Relaxed structures: Fm-3m PbSe(110) on Pnma CaSnO3(100)

3 cells of PbSe(110) on 2 of CaSnO3(100), with [1-1-2] along [010]; the film is strained by +4.8% and +3.5% in the plane and −3.4% along its normal. The learned potential PET-MAD placed the film on the substrate, for up to three pairs of terminations. DFT then relaxed up to 6 Å on each side of the interface, with the rest of the substrate held and the rest of the film rigid, and the same atoms of each slab alone.

The interface (28 Ca, 84 O, 33 Pb, 33 Se and 28 Sn atoms), relaxed in r2SCAN+rVV10:
206
Lattice="0 7.8854 0 -11.0202 0 0 0 0 56" pbc="T T F"
O -7.197 0.141 7.053
O -1.687 0.141 7.053
O -7.197 3.803 7.052
O -1.687 3.803 7.052
O -10.355 1.971 7.711
O -4.845 1.971 7.711
Ca -8.035 5.915 7.688
Ca -2.525 5.915 7.688
Sn -5.547 0.09 8.097
Sn -0.037 0.09 8.097
Ca -8.148 1.973 8.072
Ca -2.638 1.973 8.072
Sn -5.547 3.852 8.096
Sn -0.037 3.852 8.096
O -5.771 5.913 8.138
O -0.261 5.913 8.138
O -9.29 4.329 9.041
O -3.78 4.329 9.041
O -9.291 7.498 9.042
O -3.781 7.498 9.042
O -6.488 0.382 9.853
O -0.978 0.382 9.853
O -6.489 3.558 9.851
O -0.979 3.558 9.851
Ca -10.921 5.914 10.54
Ca -5.41 5.914 10.54
O -8.825 1.971 10.563
O -3.315 1.971 10.563
Sn -8.258 0.019 10.812
Sn -2.748 0.019 10.812
Sn -8.259 3.922 10.812
Sn -2.749 3.922 10.812
O -7.711 5.913 10.977
O -2.201 5.913 10.977
Ca -5.553 1.971 11.207
Ca -0.043 1.971 11.207
O -9.905 4.371 11.982
O -4.395 4.371 11.982
O -9.905 7.458 11.983
O -4.395 7.458 11.983
O -7.179 0.425 12.536
O -1.668 0.425 12.536
O -7.179 3.517 12.536
O -1.668 3.517 12.536
Ca -8.342 5.914 13.371
Ca -2.832 5.914 13.371
O -10.45 1.971 13.46
O -4.94 1.971 13.46
Sn -5.51 0 13.677
Sn 0 0 13.677
Sn -5.51 3.943 13.677
Sn 0 3.943 13.677
O -6.08 5.914 13.895
O -0.57 5.914 13.895
Ca -8.188 1.971 13.983
Ca -2.678 1.971 13.983
O -9.352 4.368 14.818
O -3.842 4.368 14.818
O -9.352 7.46 14.818
O -3.842 7.46 14.818
O -6.597 0.425 15.378
O -1.087 0.425 15.378
O -6.597 3.517 15.378
O -1.087 3.517 15.378
Ca -10.943 5.914 16.213
Ca -5.433 5.914 16.213
O -8.835 1.971 16.301
O -3.325 1.971 16.301
Sn -8.265 0 16.519
Sn -2.755 0 16.519
Sn -8.265 3.943 16.519
Sn -2.755 3.943 16.519
O -7.695 5.914 16.736
O -2.185 5.914 16.736
Ca -5.588 1.971 16.825
Ca -0.077 1.971 16.825
O -9.934 4.368 17.66
O -4.423 4.368 17.66
O -9.934 7.46 17.66
O -4.423 7.46 17.66
O -7.179 0.425 18.219
O -1.668 0.425 18.219
O -7.179 3.517 18.219
O -1.668 3.517 18.219
O -10.45 1.971 19.142
O -4.94 1.971 19.142
Ca -8.342 5.914 19.054
Ca -2.832 5.914 19.054
Sn -5.51 0 19.36
Sn 0 0 19.36
Sn -5.51 3.943 19.36
Sn 0 3.943 19.36
O -6.08 5.914 19.578
O -0.57 5.914 19.578
Ca -8.188 1.971 19.666
Ca -2.678 1.971 19.666
O -9.352 4.368 20.501
O -3.842 4.368 20.501
O -9.352 7.46 20.501
O -3.842 7.46 20.501
O -1.109 0.395 21.046
O -6.617 0.437 21.05
O -6.597 3.546 21.059
O -1.108 3.488 21.063
Ca -5.441 5.878 21.85
Ca -10.956 5.972 21.862
O -8.782 1.994 22.033
O -3.33 1.959 22.001
Sn -2.781 3.935 22.213
Sn -8.242 3.99 22.2
Sn -8.265 7.873 22.237
Sn -2.759 7.874 22.207
Ca -0.045 1.879 22.419
O -2.186 5.893 22.401
Ca -5.612 2.013 22.507
O -7.672 5.938 22.491
O -9.944 4.425 23.223
O -4.509 4.321 23.291
O -4.447 7.388 23.253
O -10.005 7.531 23.281
O -7.128 0.508 23.893
O -1.758 0.346 23.986
O -1.781 3.548 23.991
O -7.203 3.604 23.967
O -10.639 1.993 24.651
Ca -2.761 5.981 24.716
O -5.026 1.936 24.811
Sn -0.008 3.995 24.825
Sn -5.486 7.798 24.912
Ca -8.436 5.824 24.994
Sn -10.982 0.011 25.123
Sn -5.484 3.971 25.095
Ca -8.398 2.064 25.194
O -0.534 5.91 25.213
Ca -2.864 1.926 25.411
O -6.196 5.944 25.407
O -9.111 7.856 25.938
O -3.701 4.316 26.031
O -9.522 3.948 26.102
O -3.959 7.516 26.138
Se -1.157 0.715 27.427
Se -6.459 3.288 27.535
Pb -4.355 5.749 27.72
Pb 0 3.459 28.046
Pb -8.059 0.379 28.093
Se -9.542 5.964 28.411
Se -2.235 4.725 29.948
Pb -4.216 1.952 30.048
Se -9.502 2.113 30.028
Pb -7.707 4.573 29.992
Pb -0.488 7.177 30.011
Se -5.902 7.383 30.136
Se -2.333 0.901 32.098
Se -5.692 3.32 32.105
Pb -4.064 5.877 32.066
Pb -7.765 0.517 32.236
Pb -0.544 3.325 32.169
Se -9.549 6.018 32.244
Se -9.595 2.039 34.274
Pb -4.085 2.039 34.274
Pb -7.758 4.667 34.274
Se -2.248 4.667 34.274
Se -5.922 7.296 34.274
Pb -0.412 7.296 34.274
Pb -7.758 0.725 36.374
Se -2.248 0.725 36.374
Se -5.922 3.353 36.374
Pb -0.412 3.353 36.374
Se -9.595 5.981 36.374
Pb -4.085 5.981 36.374
Se -9.595 2.039 38.473
Pb -4.085 2.039 38.473
Pb -7.758 4.667 38.473
Se -2.248 4.667 38.473
Se -5.922 7.296 38.473
Pb -0.412 7.296 38.473
Pb -7.758 0.725 40.572
Se -2.248 0.725 40.572
Se -5.922 3.353 40.572
Pb -0.412 3.353 40.572
Se -9.595 5.981 40.572
Pb -4.085 5.981 40.572
Se -9.595 2.039 42.672
Pb -4.085 2.039 42.672
Pb -7.758 4.667 42.672
Se -2.248 4.667 42.672
Se -5.922 7.296 42.672
Pb -0.412 7.296 42.672
Pb -7.861 0.565 44.703
Se -2.151 0.872 44.697
Pb -0.515 3.193 44.703
Se -5.824 3.5 44.697
Pb -4.188 5.822 44.703
Se -9.498 6.129 44.697
Se -9.69 1.918 47.079
Pb -4.138 1.974 47.065
Se -2.343 4.546 47.079
Pb -7.811 4.603 47.065
Se -6.016 7.175 47.079
Pb -0.465 7.231 47.065
Se -2.408 0.5 48.922
Pb -7.68 0.853 48.905
Se -6.081 3.128 48.922
Pb -0.333 3.482 48.905
Se -9.755 5.757 48.922
Pb -4.006 6.11 48.905

The strained slab of Fm-3m PbSe(110) alone (33 Pb and 33 Se atoms), relaxed in r2SCAN+rVV10:
66
Lattice="0 7.8854 0 -11.0202 0 0 0 0 34.56" pbc="T T F"
Pb -7.989 0.447 6.895
Se -2.228 0.833 6.854
Pb -0.64 3.079 6.895
Se -5.903 3.459 6.853
Pb -4.316 5.706 6.896
Se -9.577 6.088 6.852
Se -9.64 2.028 8.733
Pb -4.181 1.965 8.724
Pb -7.855 4.595 8.724
Se -2.294 4.656 8.733
Pb -0.508 7.223 8.724
Se -5.966 7.286 8.734
Pb -7.899 0.573 11.059
Se -2.197 0.877 11.051
Pb -0.551 3.202 11.06
Se -5.87 3.506 11.05
Pb -4.225 5.83 11.06
Se -9.545 6.133 11.051
Se -9.624 2.062 13.089
Pb -4.114 2.062 13.089
Pb -7.787 4.69 13.089
Se -2.277 4.69 13.089
Se -5.95 7.318 13.089
Pb -0.44 7.318 13.089
Pb -7.787 0.747 15.189
Se -2.277 0.747 15.189
Se -5.95 3.376 15.189
Pb -0.44 3.376 15.189
Se -9.624 6.004 15.189
Pb -4.114 6.004 15.189
Se -9.624 2.062 17.288
Pb -4.114 2.062 17.288
Pb -7.787 4.69 17.288
Se -2.277 4.69 17.288
Se -5.95 7.318 17.288
Pb -0.44 7.318 17.288
Pb -7.787 0.747 19.387
Se -2.277 0.747 19.387
Se -5.95 3.376 19.387
Pb -0.44 3.376 19.387
Se -9.624 6.004 19.387
Pb -4.114 6.004 19.387
Se -9.624 2.062 21.487
Pb -4.114 2.062 21.487
Pb -7.787 4.69 21.487
Se -2.277 4.69 21.487
Se -5.95 7.318 21.487
Pb -0.44 7.318 21.487
Pb -7.89 0.588 23.518
Se -2.18 0.894 23.512
Pb -0.543 3.216 23.518
Se -5.853 3.523 23.512
Pb -4.217 5.845 23.518
Se -9.526 6.151 23.512
Se -9.718 1.941 25.894
Pb -4.167 1.997 25.88
Pb -7.84 4.626 25.88
Se -2.372 4.569 25.894
Se -6.045 7.198 25.894
Pb -0.493 7.254 25.88
Se -2.437 0.522 27.737
Pb -7.708 0.876 27.72
Se -6.11 3.151 27.737
Pb -0.362 3.504 27.72
Se -9.783 5.779 27.737
Pb -4.035 6.133 27.72
